Relaxed structures: Rb2PoI6

In Rb2PoI6, every Rb atom was replaced by Na, K or Cs. Each began in the structure of Rb2PoI6, and the atoms and the lattice relaxed within its symmetry.

Rb2PoI6 (I4/m), relaxed in PBEsol (our DFT code):
{"group": "I4/m", "cell": {"a": 7.954, "c": 12.241}, "sites": [["I", "4e", 0, 0, 0.2451], ["I", "8h", 0.1836, 0.7043, 0.5], ["Po", "2a", 0, 0, 0], ["Rb", "4d", 0, 0.5, 0.25]]}

Rb2PoI6 (I4/m), relaxed in optB88-vdW (VASP):
{"group": "I4/m", "cell": {"a": 8.013, "c": 12.373}, "sites": [["I", "4e", 0, 0, 0.2459], ["I", "8h", 0.1806, 0.7034, 0.5], ["Po", "2a", 0, 0, 0], ["Rb", "4d", 0, 0.5, 0.25]]}

Rb2PoI6 (I4/m), relaxed in vdW-DF (SIESTA):
{"group": "I4/m", "cell": {"a": 8.375, "c": 12.796}, "sites": [["I", "4e", 0, 0, 0.2432], ["I", "8h", 0.1869, 0.6992, 0.5], ["Po", "2a", 0, 0, 0], ["Rb", "4d", 0, 0.5, 0.25]]}

K2PoI6 (I4/m), relaxed in r2SCAN (our DFT code):
{"group": "I4/m", "cell": {"a": 8.104, "c": 12.245}, "sites": [["I", "4e", 0, 0, 0.2461], ["I", "8h", 0.1814, 0.6917, 0.5], ["K", "4d", 0, 0.5, 0.25], ["Po", "2a", 0, 0, 0]]}

K2PoI6 (I4/m), relaxed in vdW-DF (SIESTA):
{"group": "I4/m", "cell": {"a": 8.299, "c": 12.587}, "sites": [["I", "4e", 0, 0, 0.2464], ["I", "8h", 0.1781, 0.6911, 0.5], ["K", "4d", 0, 0.5, 0.25], ["Po", "2a", 0, 0, 0]]}

Cs2PoI6 (I4/m), relaxed in optB88-vdW (VASP):
{"group": "I4/m", "cell": {"a": 8.334, "c": 11.921}, "sites": [["Cs", "4d", 0, 0.5, 0.25], ["I", "4e", 0, 0, 0.2541], ["I", "8h", 0.2279, 0.7406, 0.5], ["Po", "2a", 0, 0, 0]]}

Cs2PoI6 (I4/m), relaxed in vdW-DF (SIESTA):
{"group": "I4/m", "cell": {"a": 8.654, "c": 12.587}, "sites": [["Cs", "4d", 0, 0.5, 0.25], ["I", "4e", 0, 0, 0.2468], ["I", "8h", 0.2205, 0.7251, 0.5], ["Po", "2a", 0, 0, 0]]}
